Relaxed structures: amorphous Ge37As6Se57

A learned potential made each cell by melting and quenching, and DFT then relaxed it at 0 K.

A cell of the glass, with its volume free (6 As, 37 Ge and 57 Se atoms), relaxed in r2SCAN+rVV10:
100
Lattice="14.2377 0 0 0 14.2377 0 0 0 14.2377" pbc="T T T"
Ge 10.789 1.456 0.062
Ge 8.154 3.6 0.227
Ge 1.02 4.699 0.184
Se 4.142 6.92 0.25
Se 12.16 13.756 0.189
Ge 8.608 7.675 0.33
Se 9.314 11.215 0.43
Se 2.885 10.261 0.588
Se 5.856 12.608 0.619
Se 12.091 3.289 0.749
Ge 3.065 2.451 1.328
Ge 2.097 8.022 1.331
Se 6.609 4.961 1.374
Se 1.705 0.52 1.57
Se 8.974 1.801 1.599
Ge 4.842 10.811 1.752
Se 10.427 7.604 2.162
Se 6.316 8.919 2.24
Se 1.965 4.377 2.312
Se 4.777 1.711 2.823
Se 0.434 11.07 3.092
Ge 5.846 3.772 3.302
Se 11.109 11.9 3.359
Ge 9.598 4.513 3.538
Ge 13.384 3.767 3.571
Se 4.189 11.965 3.707
Ge 10.822 0.944 3.791
Se 2.793 8.214 3.876
Se 13.324 0.488 4.142
Se 13.376 6.212 4.249
Ge 9.682 8.205 4.299
Ge 7.412 9.523 4.288
Se 7.45 11.941 4.325
Se 4.531 5.35 4.414
Ge 2.442 10.503 4.379
Ge 13.204 12.296 4.46
Se 7.68 3.301 4.771
Se 11.213 3.144 4.903
Ge 9.598 12.215 5.182
Se 1.067 3.327 5.315
As 11.539 9.475 5.449
Ge 6.535 6.34 5.547
Se 2.159 13.836 5.534
Ge 7.275 0.786 5.628
Se 9.639 6.124 5.673
Ge 0.808 8.172 5.859
Se 5.674 8.895 5.876
Se 9.819 0.197 6.025
Ge 0.463 1.136 6.063
Ge 12.066 6.121 6.213
As 2.48 10.164 6.786
Se 13.118 12.099 6.818
Se 9.995 10.655 6.885
Ge 1.261 12.219 7.075
Se 4.881 13.005 7.1
Se 3.591 2.53 7.364
Se 12.243 8.191 7.369
Ge 0.799 4.533 7.461
Se 1.929 6.568 7.474
Se 5.772 5.424 7.641
Se 7.278 1.579 7.93
Se 12.684 4.5 7.882
Ge 6.144 9.577 8.244
Ge 5.053 0.887 8.273
As 6.726 12.048 8.323
As 14.212 1.178 8.497
Se 8.2 8.47 8.752
As 1.824 2.835 9.005
Ge 7.274 6.344 9.163
Se 1.378 13.519 9.152
Se 4.397 8.506 9.338
Se 9.273 5.033 9.523
Se 0.34 10.367 10.488
Ge 5.773 12.67 10.55
Se 4.778 0.644 10.558
Se 12.59 7.146 10.557
Ge 13.731 12.681 10.876
Se 2.234 5.994 11.122
Se 10.534 10.133 11.051
Se 13.374 3.582 11.338
Se 6.282 6.058 11.333
Se 3.9 11.645 11.433
Ge 12.721 9.373 11.505
Ge 8.228 4.725 11.604
Ge 14.133 5.865 11.737
Se 7.803 12.967 11.747
Ge 4.274 9.228 11.824
Se 9.932 1.669 12.086
As 7.651 2.436 12.328
Se 6.744 9.309 12.521
Se 1.199 13.192 12.613
Ge 3.018 5.262 13.273
Se 3.897 2.986 13.364
Ge 10.226 9.376 13.368
Ge 7.31 11.39 13.43
Ge 13.946 2.863 13.531
Se 9.644 5.34 13.527
Se 12.614 9.531 13.868
Ge 0.115 0.485 13.966
Se 13.776 6.474 14.024

A cell of the glass, with its volume free (6 As, 37 Ge and 57 Se atoms), relaxed in r2SCAN+rVV10:
100
Lattice="14.1259 0 0 0 14.1259 0 0 0 14.1259" pbc="T T T"
Ge 1.688 0.234 0.058
Se 0.56 6.006 0.423
Se 13.463 11.148 0.601
Se 3.895 0.743 0.728
As 5.059 6.995 0.71
Se 8.772 1.687 0.829
Se 11.778 3.716 0.847
Ge 11.43 1.181 1.023
Ge 8.346 11.634 1.13
Ge 10.797 9.179 1.303
Se 3.146 10.948 1.35
Se 8.205 9.245 1.537
Se 0.261 1.33 1.604
Ge 4.68 12.771 1.565
Se 6.847 5.86 1.997
As 1.589 3.331 2.221
Se 11.265 6.937 2.284
Ge 13.784 10.81 2.912
Se 5.194 2.702 3.208
Se 8.854 12.644 3.193
Se 0.657 8.691 3.434
Ge 6.644 8.938 3.492
Se 11.41 1.013 3.562
Se 13.985 4.149 3.624
Se 3.29 6.212 3.562
Se 9.293 4.372 3.673
Ge 5.378 5.004 3.655
Se 11.511 10.286 3.665
Se 5.264 13.097 3.829
As 3.005 2.012 3.918
Ge 12.52 8.081 3.87
Se 0.458 12.767 3.93
Ge 7.01 11.404 4.185
Ge 13.539 1.978 4.837
Ge 10.119 2.518 4.938
Se 8.628 8.179 4.917
Se 3.288 10.574 5.359
Ge 8.482 5.681 5.54
Ge 2.501 5.412 5.616
Se 8.477 1.073 5.879
Se 6.21 5.158 5.865
Se 12.318 6.944 5.924
Ge 1.418 11.92 5.934
Se 2.66 3.086 6.028
As 11.9 3.308 6.353
As 0.518 6.843 6.464
Se 7.18 11.385 6.602
Se 1.985 13.918 7.012
Ge 8.288 9.304 7.1
Se 13.925 10.618 7.136
As 5.084 7.855 7.399
Ge 4.435 13.439 7.415
Se 9.421 5.767 7.584
Ge 3.562 9.786 7.578
Se 3.395 6.188 7.75
Se 10.519 9.854 7.703
Se 12.061 13.442 7.664
Ge 1.268 8.879 7.864
Ge 11.501 1.611 8.018
Se 0.154 5.05 7.986
Ge 8.976 1.591 8.161
Se 7.46 3.376 8.718
Se 4.121 11.47 9.084
Se 4.127 1.086 9.216
Se 7.919 13.983 9.439
Se 13.327 2.142 9.541
Ge 11.393 7.985 9.492
Ge 7.738 8.579 9.491
Ge 10.187 11.502 9.674
Ge 13.458 13.71 9.697
Se 5.519 7.644 9.796
Ge 6.309 1.602 9.867
Ge 0.36 6.046 10.141
Se 0.571 8.409 10.075
Ge 1.905 13.39 10.373
Se 9.24 7.159 10.579
Se 7.885 10.608 10.752
Se 2.19 4.847 11.002
Se 11.7 9.996 11.123
Se 12.423 5.564 11.153
Ge 7.698 4.428 11.465
Se 9.811 2.875 11.567
Se 11.957 13.668 11.604
Se 1.665 11.351 11.804
Se 1.4 1.196 12.033
Ge 4.736 9.341 11.99
Ge 12.833 1.773 12.07
Se 6.284 2.152 12.199
Ge 8.473 0.759 12.48
Ge 9.634 9.651 12.517
Se 2.679 8.328 12.926
Se 6.384 7.823 13.016
Ge 2.393 6.001 13.055
Se 8.697 5.623 13.583
Ge 12.434 6.025 13.628
Se 9.972 11.986 13.63
Ge 9.73 3.599 13.88
Se 4.27 4.888 13.97
Ge 1.487 11.924 14.048
Se 6.431 12.44 14.108

A cell of the glass, with its volume free (6 As, 37 Ge and 57 Se atoms), relaxed in r2SCAN+rVV10:
100
Lattice="14.0999 0 0 0 14.0999 0 0 0 14.0999" pbc="T T T"
Ge 6.488 1.411 0.245
Se 3.344 6.445 0.289
As 1.246 0.828 0.384
Ge 2.874 4.02 0.537
As 13.745 13.014 0.75
Se 11.709 2.787 0.993
Se 8.515 0.224 1.054
Ge 5.512 11.792 1.248
Se 4.763 14.013 1.274
Ge 10.451 4.684 1.732
Se 10.671 11.742 1.833
Se 1.643 12.21 1.876
Se 3.955 10.095 2.017
Ge 4.548 6.14 2.25
Se 0.947 4.305 2.26
Se 4.815 3.772 2.353
Ge 0.514 1.965 2.479
Se 6.665 7.204 2.505
Se 13.648 9.061 2.462
Se 7.332 11.148 2.671
Se 9.93 8.063 2.892
Ge 11.455 9.851 2.993
Se 8.534 3.495 3.134
Ge 5.86 9.344 3.212
Ge 9.099 0.986 3.404
Ge 0.687 10.829 3.571
Se 12.647 1.704 3.837
Se 11.878 4.911 4.111
Se 3.127 6.601 4.073
Se 1.976 1.028 4.207
Ge 2.839 3.976 4.175
Se 6.724 1.058 4.297
Ge 10.877 6.996 4.8
Se 13.276 12.135 4.882
Se 4.273 12.846 5.022
Ge 9.819 4.061 5.088
Se 1.918 9.645 5.261
Ge 11.812 10.291 5.371
As 6.605 13.108 5.484
Ge 0.152 1.684 5.617
Se 5.752 9.253 5.594
Se 9.014 6.113 6.008
Ge 4.913 6.334 6.015
Ge 3.91 10.716 6.004
Se 12.511 8.109 6.123
Se 4.687 3.688 6.332
Se 0.701 3.868 6.5
Se 10.032 2.332 6.596
Se 9.99 12.957 6.708
Ge 7.356 2.655 6.807
Se 2.818 6.723 7.325
Se 13.287 0.365 7.358
Ge 0.64 12.369 7.417
As 10.65 10.787 7.474
Ge 2.789 3.243 7.645
Se 6.515 0.386 7.717
Se 2.959 0.91 7.836
Se 4.046 11.069 8.361
Ge 8.519 13.441 8.514
Se 6.302 7.62 8.606
Se 12.859 10.897 8.556
Ge 4.041 7.428 9.232
Ge 0.969 1.177 9.274
Se 6.786 3.373 9.43
Se 10.838 4.61 9.382
As 2.562 9.474 9.357
As 12.846 3.211 9.454
Se 7.633 11.465 9.458
Ge 7.874 5.887 9.619
Se 9.795 0.798 9.859
Ge 2.502 4.207 9.942
Se 1.141 12.932 10.024
Se 13.676 7.132 10.062
Se 9.899 8.296 10.237
Ge 0.231 4.911 10.517
Ge 11.454 6.528 10.645
Ge 12.832 12.666 10.577
Ge 8.097 2.085 10.943
Se 3.978 5.743 10.953
Se 12.706 1.713 11.423
Se 2.596 2.242 11.404
Ge 3.119 10.23 11.631
Ge 7.574 12.304 11.711
Se 6.513 0.431 11.816
Se 7.22 6.13 12.032
Se 3.889 12.448 11.97
Se 5.1 9.064 12.325
Se 9.894 12.392 12.254
Ge 9.086 7.486 12.369
Ge 0.516 2.418 12.701
Se 9.11 3.192 12.712
Ge 13.731 11.441 12.728
Se 0.176 4.763 12.916
Se 11.065 6.3 13.006
Ge 5.721 11.247 12.953
Se 1.319 9.708 13.058
Se 12.221 9.576 13.186
Ge 10.442 1.267 13.61
Ge 10.262 10.648 13.826
Se 8.429 9.137 13.984

A cell of the glass, with its volume free (6 As, 37 Ge and 57 Se atoms), relaxed in r2SCAN+rVV10:
100
Lattice="14.0388 0 0 0 14.0388 0 0 0 14.0388" pbc="T T T"
As 6.481 13.641 0.072
Ge 10.402 2.244 0.22
Ge 8.509 9.342 0.245
Ge 0.782 1.261 0.467
Se 4.196 4.211 0.774
Se 6.942 7.646 0.924
Se 6.736 1.818 0.955
Se 9.809 4.381 1.146
Se 2.315 7.526 1.236
Se 9.962 0.45 1.641
Se 4.309 10.447 1.641
Se 8.821 11.175 1.663
Se 3.378 0.181 1.778
Ge 4.64 2.224 2.038
Se 1.12 11.803 2.248
Ge 12.709 12.563 2.237
Ge 3.096 5.572 2.367
Ge 5.457 12.56 2.505
Ge 5.554 8.68 2.575
Se 13.671 0.884 2.673
Se 13.029 9.349 2.701
Ge 7.18 3.688 3.2
Se 1.376 4.279 3.299
Se 11.136 6.46 3.39
Se 4.578 6.815 3.802
Ge 1.21 9.834 3.846
Ge 1.673 13.771 3.756
Se 10.701 2.872 4.134
Se 7.063 9.419 4.236
Se 5.046 2.846 4.28
Ge 12.206 8.193 4.529
Se 8.209 13.699 4.508
Ge 8.425 2.021 4.626
Se 7.813 5.555 4.834
Ge 12.362 11.929 4.93
Se 4.507 12.473 4.934
Ge 10.157 5.045 5.023
Se 10.802 9.812 5.728
Ge 5.617 10.521 5.723
Ge 1.744 4.206 5.773
Se 13.657 2.827 5.913
Se 13.966 7.28 5.857
Se 0.388 11.182 5.883
Se 2.797 1.896 6.208
Se 3.861 8.939 6.35
Ge 6.489 13.689 6.335
Se 11.519 13.481 6.63
Ge 6.558 4.178 6.665
Se 8.29 2.405 7.047
Ge 11.175 2.779 7.03
Se 10.912 5.282 7.224
Se 7.14 11.35 7.261
As 0.847 1.604 7.566
As 0.075 8.772 7.701
Ge 11.799 9.775 7.938
Se 3.846 5.904 7.972
Se 3.393 12.129 8.252
Se 7.63 5.83 8.438
Se 5.017 2.17 8.466
Ge 3.679 9.78 8.53
Ge 11.952 12.19 8.557
Ge 3.463 3.826 9.21
Se 1.18 3.346 9.309
Se 11.81 2.252 9.482
Se 13.956 6.998 9.487
Se 10.292 8.776 9.506
Se 5.834 9.007 9.494
As 5.504 6.473 9.617
Se 0.083 12.447 9.566
Se 10.089 12.744 10.001
Ge 8.048 4.32 10.305
Se 6.5 12.92 10.26
Ge 4.181 12.644 10.417
Ge 2.186 9.328 10.483
Ge 6.153 2.685 10.556
Ge 10.305 3.417 10.751
As 13.738 9.021 10.752
Ge 10.086 10.596 11.076
As 13.787 0.122 11.196
Se 4.39 4.106 11.402
Se 3.21 7.329 11.411
Se 3.512 0.506 11.6
Se 11.391 5.376 11.736
Ge 5.943 0.567 11.912
Se 3.438 10.864 11.971
Ge 5.253 8.986 12.073
Se 7.907 10.296 12.143
Se 7.541 5.752 12.189
Se 9.158 1.932 12.263
Ge 11.711 13.392 12.493
Se 11.8 10.882 12.643
Se 1.078 4.614 12.705
Se 13.874 8.419 13.047
Ge 1.591 6.833 13.167
Ge 9.634 5.863 13.296
Se 0.283 13.077 13.341
Se 12.674 2.412 13.453
Ge 12.97 4.849 13.887
Ge 8.996 12.946 13.881
Se 10.454 7.994 13.955

A cell of the glass, with its volume free (6 As, 37 Ge and 57 Se atoms), relaxed in r2SCAN+rVV10:
100
Lattice="14.2842 0 0 0 14.2842 0 0 0 14.2842" pbc="T T T"
Ge 10.745 2.206 0
Se 13.953 4.391 0.001
Ge 8.107 5.827 0.776
Se 12.529 0.667 0.948
Se 3.549 4.238 0.925
Se 6.149 7.08 0.962
Se 10.185 6.988 1.072
Se 6.32 0.496 1.22
Se 13.71 8.456 1.17
Ge 1.729 9.36 1.191
Se 5.982 10.677 1.291
Ge 4.929 12.823 1.364
Ge 1.281 3.744 1.494
Ge 8.269 11.293 1.484
Ge 8.44 13.746 1.47
Ge 13.124 11.064 1.719
Ge 3.513 1.444 2.051
Se 1.215 11.47 2.091
Se 1.097 1.555 2.267
Se 3.216 8.307 2.729
Se 12.141 4.427 2.828
Se 8.104 4.725 2.965
Ge 10.299 5.907 3.192
Ge 4.145 4.657 3.284
Ge 6.2 6.618 3.412
Se 3.768 13.333 3.365
Se 9.593 14.279 3.426
Se 9.293 10.687 3.624
As 1.585 5.011 3.654
Ge 5.744 0.397 4.249
Ge 8.31 8.42 4.244
Se 4.09 2.424 4.338
Ge 1.739 7.372 4.339
Ge 7.733 12.723 4.437
Se 12.745 1.041 4.613
Ge 12.746 3.411 4.9
Se 10.362 7.345 5.023
Se 14.073 8.429 4.974
Se 5.732 10.419 5.471
Se 0.686 3.971 5.612
Se 2.349 10.996 5.902
Ge 9.646 1.274 6.135
Se 7.434 2.373 6.142
Se 10.848 4.003 6.23
Se 3.069 7.138 6.24
Ge 7.367 9.021 6.531
Se 4.75 13.989 6.542
Se 12.942 12.399 6.713
Ge 13.529 0.461 6.75
Se 8.54 13.117 6.784
Ge 1.251 8.722 7.042
Se 1.566 0.229 7.174
Ge 4.478 11.486 7.242
Ge 6.842 0.449 7.407
Ge 0.95 12.21 7.389
Se 6.421 7.143 7.784
Se 13.769 5.5 8.422
Se 13.465 2.154 8.461
Ge 11.335 3.241 8.453
Se 8.333 10.08 8.493
Se 10.032 1.233 8.851
Se 5.097 2.889 8.862
Se 12.308 8.944 8.889
Ge 1.941 5.328 9.079
As 8.067 4.255 9.294
Se 1.306 11.087 9.441
Ge 6.931 8.539 9.63
Se 10.378 4.995 9.732
As 6.359 1.021 9.755
As 5.684 11.865 9.878
Ge 13.448 7.165 10.015
Ge 13.343 10.664 10.148
As 12.422 12.934 10.073
Se 3.656 13.153 10.262
Se 1.547 7.585 10.412
As 8.47 2.126 10.488
Se 4.98 9.632 10.496
Se 10.239 12.293 10.821
Se 1.766 3.604 10.949
Ge 4.087 3.364 10.988
Ge 7.275 5.351 11.403
Se 8.108 7.572 11.478
Se 4.908 5.544 11.6
Se 13.839 13.608 11.912
Se 12.31 6.605 12.021
Se 6.729 12.711 12.03
Se 11.767 2.542 12.14
Ge 4.697 13.87 12.267
Se 13.516 10.227 12.47
Se 5.059 1.95 12.664
Ge 2.021 6.944 12.857
Ge 13.99 7.949 13.065
Ge 10.592 12.43 13.161
Ge 13.888 1.983 13.29
Se 8.269 4.233 13.303
Se 2.866 9.255 13.433
Se 9.233 0.144 13.627
Se 9.55 10.406 14.004
Ge 12.88 12.852 14.018
Se 3.27 13.018 13.97

A cell of the glass, with its volume free (6 As, 37 Ge and 57 Se atoms), relaxed in r2SCAN+rVV10:
100
Lattice="14.0206 0 0 0 14.0206 0 0 0 14.0206" pbc="T T T"
Se 0.313 2.544 0.063
Se 5.984 6.856 0.139
Se 8.434 13.006 0.206
Se 3.931 1.362 0.43
Ge 12.896 6.327 0.439
Se 4.882 11.082 0.662
Se 11.557 8.258 0.927
Se 0.944 10.699 1.132
Ge 8.863 3.331 1.315
Se 11.006 2.31 1.449
Ge 7.111 11.458 1.413
Se 11.702 12.396 1.531
Se 8.408 9.382 1.65
Se 2.726 7.549 2.111
Ge 6.363 8.111 2.117
Se 7.149 2.007 2.238
Se 1.343 0.065 2.317
Se 9.035 5.573 2.298
Ge 0.361 8.52 2.349
Ge 4.293 9.44 2.345
Ge 8.512 0.033 2.402
Ge 13.822 12.289 2.542
Se 13.161 5.609 2.699
Ge 1.155 4.188 2.876
Se 5.243 4.514 3.247
As 10.701 0.874 3.338
Ge 6.875 6.151 3.475
Se 7.296 12.35 3.607
As 3.644 10.644 4.335
Se 13.658 2.565 4.356
Ge 1.36 0.786 4.552
Se 10.021 2.944 4.614
Ge 3.602 7.113 4.562
Se 3.499 1.847 4.671
Se 10.172 8.34 4.785
As 0.129 9.069 4.845
Ge 13.701 11.49 4.852
Se 1.708 5.472 5.042
As 5.83 9.981 5.141
Se 11.393 11.975 5.329
Ge 6.369 3.768 5.553
As 2.414 9.023 5.678
Se 7.313 6.172 5.777
Ge 10.002 6.134 5.969
Ge 2.86 3.633 6.129
Se 1.029 13.051 6.116
Ge 10.831 9.922 6.376
Se 8.427 13.996 6.381
Se 5.735 11.968 6.503
Ge 9.75 1.955 6.736
Ge 13.292 3.279 6.715
Se 4.656 4.593 7.22
Se 12.763 5.537 7.159
Se 11.924 1.53 7.633
Se 1.366 2.683 7.702
Se 12.415 9.232 7.938
Se 8.987 10.52 7.858
Se 5.483 8.531 8.241
Se 4.867 0.61 8.349
Ge 7.247 0.771 8.292
Se 9.436 6.788 8.342
Se 8.292 2.932 8.401
Ge 5.037 10.852 8.431
Se 2.642 10.95 8.679
Ge 10.2 12.521 8.808
Ge 11.238 5.221 9.258
Se 1.773 6.976 9.359
Ge 10.442 8.919 9.407
Se 13.81 13.408 9.436
Se 8.092 13.403 10.099
Ge 2.231 9.151 10.222
Ge 6.277 11.724 10.425
Se 0.104 3.973 10.497
Ge 4.482 4.532 10.592
Ge 5.752 8.269 10.587
Ge 4.638 0.885 10.731
Se 6.521 6.055 10.839
Se 12.05 7.154 10.761
Se 2.374 1.551 10.882
Ge 0.188 6.308 11.038
As 1.274 12.3 11.03
Se 0.271 10.076 11.174
Se 10.809 11.759 11.213
Ge 12.32 13.575 11.277
Se 6.108 2.621 11.365
Se 7.441 9.853 11.363
Se 11.205 1.625 11.63
Se 3.864 8.941 11.911
Se 4.964 12.924 12.009
Ge 12.876 3.206 12.347
Se 3.44 4.702 13.025
Se 13.949 13.154 12.971
Ge 2.475 2.521 13.068
Se 8.388 4.06 13.119
Se 11.439 4.831 13.308
Se 0.875 6.864 13.262
Ge 9.61 8.532 13.42
Ge 12.765 10.911 13.744
Ge 5.438 3.318 13.967
Ge 8.312 6.338 13.97
